Relaxed surfaces of CrNi23Sn8 (Amm2)

Miller indices refer to the conventional cell with roughly a = 4.2 Å, b = 10.5 Å, c = 18.2 Å. A slab's termination, or an adsorbate's site, needn't be the most stable one. Unless it was free, the lattice is the bulk crystal's, which may come from another functional.

A (001) slab (2 Cr, 46 Ni and 16 Sn atoms), relaxed in RPBE with the first 32 atoms held:
64
Lattice="8.6173 0 0 0 10.7801 0 0 0 22.0185" pbc="T T F"
Sn 2.154 0 5.85
Sn 6.463 0 5.85
Sn 2.154 5.39 5.847
Sn 6.463 5.39 5.847
Ni 2.154 2.7 6.122
Ni 6.463 2.7 6.122
Ni 2.154 8.08 6.122
Ni 6.463 8.08 6.122
Ni 0 1.42 6.676
Ni 4.309 1.42 6.676
Ni 0 3.975 6.689
Ni 4.309 3.975 6.689
Ni 0 6.805 6.689
Ni 4.309 6.805 6.689
Ni 0 9.36 6.676
Ni 4.309 9.36 6.676
Ni 2.154 1.421 8.186
Ni 6.463 1.421 8.186
Ni 2.154 3.991 8.186
Ni 6.463 3.991 8.186
Ni 2.154 6.79 8.186
Ni 6.463 6.79 8.186
Ni 2.154 9.359 8.186
Ni 6.463 9.359 8.186
Ni 0 2.694 8.903
Ni 4.309 2.694 8.903
Ni 0 8.087 8.903
Ni 4.309 8.087 8.903
Sn 0 0 8.961
Sn 4.309 0 8.961
Sn 0 5.39 8.993
Sn 4.309 5.39 8.993
Sn 2.154 2.697 10.535
Sn 6.463 2.697 10.535
Sn 2.154 8.083 10.535
Sn 6.463 8.083 10.535
Ni 2.154 0 10.556
Ni 6.463 0 10.556
Ni 2.154 5.39 10.663
Ni 6.463 5.39 10.663
Ni 0 1.328 11.265
Ni 4.309 1.328 11.265
Ni 0 4.052 11.314
Ni 4.309 4.052 11.314
Ni 0 6.728 11.314
Ni 4.309 6.728 11.314
Ni 0 9.452 11.265
Ni 4.309 9.452 11.265
Ni 2.154 1.258 12.786
Ni 6.463 1.258 12.786
Ni 2.154 9.522 12.786
Ni 6.463 9.522 12.786
Ni 2.154 4.054 12.865
Ni 6.463 4.054 12.865
Ni 2.154 6.726 12.865
Ni 6.463 6.726 12.865
Ni 0 0 13.32
Ni 4.309 0 13.32
Cr 0 5.39 13.424
Cr 4.309 5.39 13.424
Sn 0 2.587 13.689
Sn 4.309 2.587 13.689
Sn 0 8.193 13.689
Sn 4.309 8.193 13.689

A (001) slab with C added as an adsorbate (1 C, 2 Cr, 46 Ni and 16 Sn atoms, net moment 0.6 μB), relaxed in RPBE with the first 32 atoms held:
65
Lattice="8.6173 0 0 0 10.7801 0 0 0 22.0185" pbc="T T F"
Sn 0 2.595 5.82
Sn 4.309 2.595 5.82
Sn 0 8.185 5.82
Sn 4.309 8.185 5.82
Ni 0 0 6.128
Ni 4.309 0 6.128
Cr 0 5.39 6.087
Cr 4.309 5.39 6.087
Ni 2.154 1.259 6.715
Ni 6.463 1.259 6.715
Ni 2.154 4.057 6.666
Ni 6.463 4.057 6.666
Ni 2.154 6.723 6.666
Ni 6.463 6.723 6.666
Ni 2.154 9.521 6.715
Ni 6.463 9.521 6.715
Ni 0 1.283 8.201
Ni 4.309 1.283 8.201
Ni 0 4.061 8.205
Ni 4.309 4.061 8.205
Ni 0 6.719 8.205
Ni 4.309 6.719 8.205
Ni 0 9.497 8.201
Ni 4.309 9.497 8.201
Ni 2.154 0 8.943
Ni 6.463 0 8.943
Ni 2.154 5.39 8.881
Ni 6.463 5.39 8.881
Sn 2.154 2.688 8.989
Sn 6.463 2.688 8.989
Sn 2.154 8.092 8.989
Sn 6.463 8.092 8.989
Sn 0 5.394 10.516
Sn 4.309 5.377 10.532
Sn 0 10.768 10.544
Sn 4.309 0.01 10.56
Ni 0 2.683 10.571
Ni 4.309 2.687 10.598
Ni 4.309 8.091 10.62
Ni 0 8.086 11.115
Ni 2.146 1.376 11.31
Ni 6.471 1.376 11.31
Ni 2.146 4.015 11.292
Ni 6.471 4.015 11.292
Ni 2.189 6.72 11.276
Ni 6.429 6.72 11.276
Ni 2.189 9.442 11.298
Ni 6.428 9.442 11.298
Ni 0 1.494 12.804
Ni 4.309 1.452 12.818
Ni 0 3.884 12.783
Ni 4.309 3.936 12.798
Ni 4.309 6.842 12.826
Ni 4.309 9.324 12.847
Ni 0 6.288 13.021
Ni 0 9.867 13.049
C 0 8.077 13.097
Ni 1.877 8.074 13.312
Ni 6.74 8.074 13.312
Ni 2.149 2.698 13.368
Ni 6.468 2.698 13.368
Sn 2.282 0.058 13.717
Sn 6.335 0.058 13.717
Sn 2.285 5.33 13.706
Sn 6.332 5.33 13.706

A (001) slab with C added as an adsorbate (1 C, 2 Cr, 46 Ni and 16 Sn atoms, net moment 0.7 μB), relaxed in RPBE with the first 32 atoms held:
65
Lattice="8.6173 0 0 0 10.7801 0 0 0 22.0185" pbc="T T F"
Sn 2.154 0 5.85
Sn 6.463 0 5.85
Sn 2.154 5.39 5.847
Sn 6.463 5.39 5.847
Ni 2.154 2.7 6.122
Ni 6.463 2.7 6.122
Ni 2.154 8.08 6.122
Ni 6.463 8.08 6.122
Ni 0 1.42 6.676
Ni 4.309 1.42 6.676
Ni 0 3.975 6.689
Ni 4.309 3.975 6.689
Ni 0 6.805 6.689
Ni 4.309 6.805 6.689
Ni 0 9.36 6.676
Ni 4.309 9.36 6.676
Ni 2.154 1.421 8.186
Ni 6.463 1.421 8.186
Ni 2.154 3.991 8.186
Ni 6.463 3.991 8.186
Ni 2.154 6.79 8.186
Ni 6.463 6.79 8.186
Ni 2.154 9.359 8.186
Ni 6.463 9.359 8.186
Ni 0 2.694 8.903
Ni 4.309 2.694 8.903
Ni 0 8.087 8.903
Ni 4.309 8.087 8.903
Sn 0 0 8.961
Sn 4.309 0 8.961
Sn 0 5.39 8.993
Sn 4.309 5.39 8.993
Sn 2.146 2.669 10.532
Sn 6.468 2.695 10.533
Sn 2.146 8.109 10.532
Sn 6.468 8.084 10.533
Ni 2.16 -0.001 10.563
Ni 6.457 -0.001 10.551
Ni 2.156 5.389 10.617
Ni 6.472 5.389 10.656
Ni 4.312 1.334 11.291
Ni 8.615 1.319 11.275
Ni 0.006 4.047 11.332
Ni 0.006 6.732 11.333
Ni 4.312 9.445 11.292
Ni 8.615 9.46 11.274
Ni 4.294 4.042 11.356
Ni 4.294 6.736 11.356
C 3.205 5.389 12.238
Ni 6.465 1.247 12.782
Ni 2.159 1.259 12.803
Ni 2.159 9.519 12.802
Ni 6.466 9.531 12.782
Ni 2.141 4.001 12.928
Ni 6.489 4.025 12.866
Ni 2.142 6.777 12.928
Ni 6.49 6.752 12.866
Ni 4.308 -0.001 13.344
Ni 0.013 10.779 13.336
Cr 8.568 5.388 13.466
Sn 8.597 2.565 13.719
Cr 4.523 5.389 13.675
Sn 8.597 8.213 13.719
Sn 4.343 2.56 13.786
Sn 4.344 8.218 13.785

A (001) slab (2 Cr, 46 Ni and 16 Sn atoms), relaxed in RPBE with the first 32 atoms held:
64
Lattice="8.6173 0 0 0 10.7801 0 0 0 22.0185" pbc="T T F"
Sn 0 2.595 5.82
Sn 4.309 2.595 5.82
Sn 0 8.185 5.82
Sn 4.309 8.185 5.82
Ni 0 0 6.128
Ni 4.309 0 6.128
Cr 0 5.39 6.087
Cr 4.309 5.39 6.087
Ni 2.154 1.259 6.715
Ni 6.463 1.259 6.715
Ni 2.154 4.057 6.666
Ni 6.463 4.057 6.666
Ni 2.154 6.723 6.666
Ni 6.463 6.723 6.666
Ni 2.154 9.521 6.715
Ni 6.463 9.521 6.715
Ni 0 1.283 8.201
Ni 4.309 1.283 8.201
Ni 0 4.061 8.205
Ni 4.309 4.061 8.205
Ni 0 6.719 8.205
Ni 4.309 6.719 8.205
Ni 0 9.497 8.201
Ni 4.309 9.497 8.201
Ni 2.154 0 8.943
Ni 6.463 0 8.943
Ni 2.154 5.39 8.881
Ni 6.463 5.39 8.881
Sn 2.154 2.688 8.989
Sn 6.463 2.688 8.989
Sn 2.154 8.092 8.989
Sn 6.463 8.092 8.989
Sn 0 5.39 10.536
Sn 4.309 5.388 10.537
Sn 4.309 0 10.564
Ni 0 2.688 10.62
Ni 4.309 2.687 10.62
Ni 0 8.091 10.627
Ni 4.309 8.091 10.62
Sn 0 10.779 10.564
Ni 2.154 1.368 11.304
Ni 6.463 1.368 11.304
Ni 2.154 4.024 11.285
Ni 6.463 4.024 11.285
Ni 2.155 6.755 11.286
Ni 6.463 6.755 11.286
Ni 2.155 9.409 11.305
Ni 6.463 9.409 11.305
Ni 0 1.421 12.842
Ni 4.309 1.418 12.845
Ni 0 3.973 12.821
Ni 4.309 3.969 12.823
Ni 0 6.806 12.824
Ni 4.309 6.806 12.823
Ni 0 9.365 12.847
Ni 4.309 9.358 12.844
Ni 2.154 2.7 13.342
Ni 6.463 2.7 13.342
Ni 2.153 8.079 13.345
Ni 6.464 8.079 13.345
Sn 2.156 5.388 13.648
Sn 6.461 5.388 13.648
Sn 2.156 0.001 13.662
Sn 6.461 0.001 13.662

A (001) slab with O added as an adsorbate (2 Cr, 46 Ni, 1 O and 16 Sn atoms), relaxed in RPBE with the first 32 atoms held:
65
Lattice="8.6173 0 0 0 10.7801 0 0 0 22.0185" pbc="T T F"
Sn 2.154 0 5.85
Sn 6.463 0 5.85
Sn 2.154 5.39 5.847
Sn 6.463 5.39 5.847
Ni 2.154 2.7 6.122
Ni 6.463 2.7 6.122
Ni 2.154 8.08 6.122
Ni 6.463 8.08 6.122
Ni 0 1.42 6.676
Ni 4.309 1.42 6.676
Ni 0 3.975 6.689
Ni 4.309 3.975 6.689
Ni 0 6.805 6.689
Ni 4.309 6.805 6.689
Ni 0 9.36 6.676
Ni 4.309 9.36 6.676
Ni 2.154 1.421 8.186
Ni 6.463 1.421 8.186
Ni 2.154 3.991 8.186
Ni 6.463 3.991 8.186
Ni 2.154 6.79 8.186
Ni 6.463 6.79 8.186
Ni 2.154 9.359 8.186
Ni 6.463 9.359 8.186
Ni 0 2.694 8.903
Ni 4.309 2.694 8.903
Ni 0 8.087 8.903
Ni 4.309 8.087 8.903
Sn 0 0 8.961
Sn 4.309 0 8.961
Sn 0 5.39 8.993
Sn 4.309 5.39 8.993
Ni 2.154 0 10.543
Ni 6.463 0 10.531
Sn 2.154 2.699 10.509
Sn 6.463 2.715 10.547
Sn 2.154 8.081 10.509
Sn 6.463 8.065 10.547
Ni 6.463 5.39 10.644
Ni 2.154 5.39 10.675
Ni 0 1.329 11.256
Ni 4.309 1.329 11.256
Ni 0 9.451 11.256
Ni 4.309 9.451 11.256
Ni 4.314 4.072 11.355
Ni 8.612 4.072 11.355
Ni 4.314 6.708 11.355
Ni 8.612 6.708 11.355
Ni 6.463 1.23 12.749
Ni 6.463 9.55 12.749
Ni 2.154 1.229 12.763
Ni 2.154 9.551 12.763
Ni 2.154 3.762 12.869
Ni 6.463 4.135 12.89
Ni 6.463 6.645 12.89
Ni 2.154 7.019 12.869
Ni 0.01 0 13.314
Ni 4.299 0 13.314
Cr 0.25 5.39 13.505
Cr 4.059 5.39 13.506
Sn 4.402 2.555 13.7
Sn 8.524 2.555 13.7
Sn 4.402 8.225 13.7
Sn 8.524 8.225 13.7
O 2.154 5.39 14.013

A (001) slab with O added as an adsorbate (2 Cr, 46 Ni, 1 O and 16 Sn atoms, net moment 1.3 μB), relaxed in RPBE with the first 32 atoms held:
65
Lattice="8.6173 0 0 0 10.7801 0 0 0 22.0185" pbc="T T F"
Sn 2.154 0 5.85
Sn 6.463 0 5.85
Sn 2.154 5.39 5.847
Sn 6.463 5.39 5.847
Ni 2.154 2.7 6.122
Ni 6.463 2.7 6.122
Ni 2.154 8.08 6.122
Ni 6.463 8.08 6.122
Ni 0 1.42 6.676
Ni 4.309 1.42 6.676
Ni 0 3.975 6.689
Ni 4.309 3.975 6.689
Ni 0 6.805 6.689
Ni 4.309 6.805 6.689
Ni 0 9.36 6.676
Ni 4.309 9.36 6.676
Ni 2.154 1.421 8.186
Ni 6.463 1.421 8.186
Ni 2.154 3.991 8.186
Ni 6.463 3.991 8.186
Ni 2.154 6.79 8.186
Ni 6.463 6.79 8.186
Ni 2.154 9.359 8.186
Ni 6.463 9.359 8.186
Ni 0 2.694 8.903
Ni 4.309 2.694 8.903
Ni 0 8.087 8.903
Ni 4.309 8.087 8.903
Sn 0 0 8.961
Sn 4.309 0 8.961
Sn 0 5.39 8.993
Sn 4.309 5.39 8.993
Sn 2.145 2.707 10.541
Sn 6.472 2.707 10.541
Sn 2.145 8.073 10.541
Sn 6.472 8.073 10.541
Ni 2.158 0 10.554
Ni 6.46 0 10.554
Ni 2.163 5.39 10.644
Ni 6.455 5.39 10.644
Ni 0 1.327 11.246
Ni 0 9.453 11.246
Ni 4.309 1.332 11.26
Ni 4.309 4.047 11.317
Ni 4.309 6.733 11.317
Ni 4.309 9.448 11.26
Ni 0 4.105 11.354
Ni 0 6.675 11.354
Ni 2.16 1.259 12.777
Ni 6.458 1.259 12.777
Ni 2.16 9.522 12.777
Ni 6.458 9.522 12.777
Ni 2.108 4.1 12.871
Ni 6.51 4.1 12.871
Ni 2.108 6.68 12.871
Ni 6.51 6.68 12.871
Ni 0 0 13.298
Ni 4.309 0 13.316
Cr 4.309 5.39 13.417
Sn 0 2.57 13.647
Sn 0 8.211 13.647
Sn 4.309 2.601 13.673
Cr 0 5.39 13.731
Sn 4.309 8.179 13.673
O 0 5.392 15.322
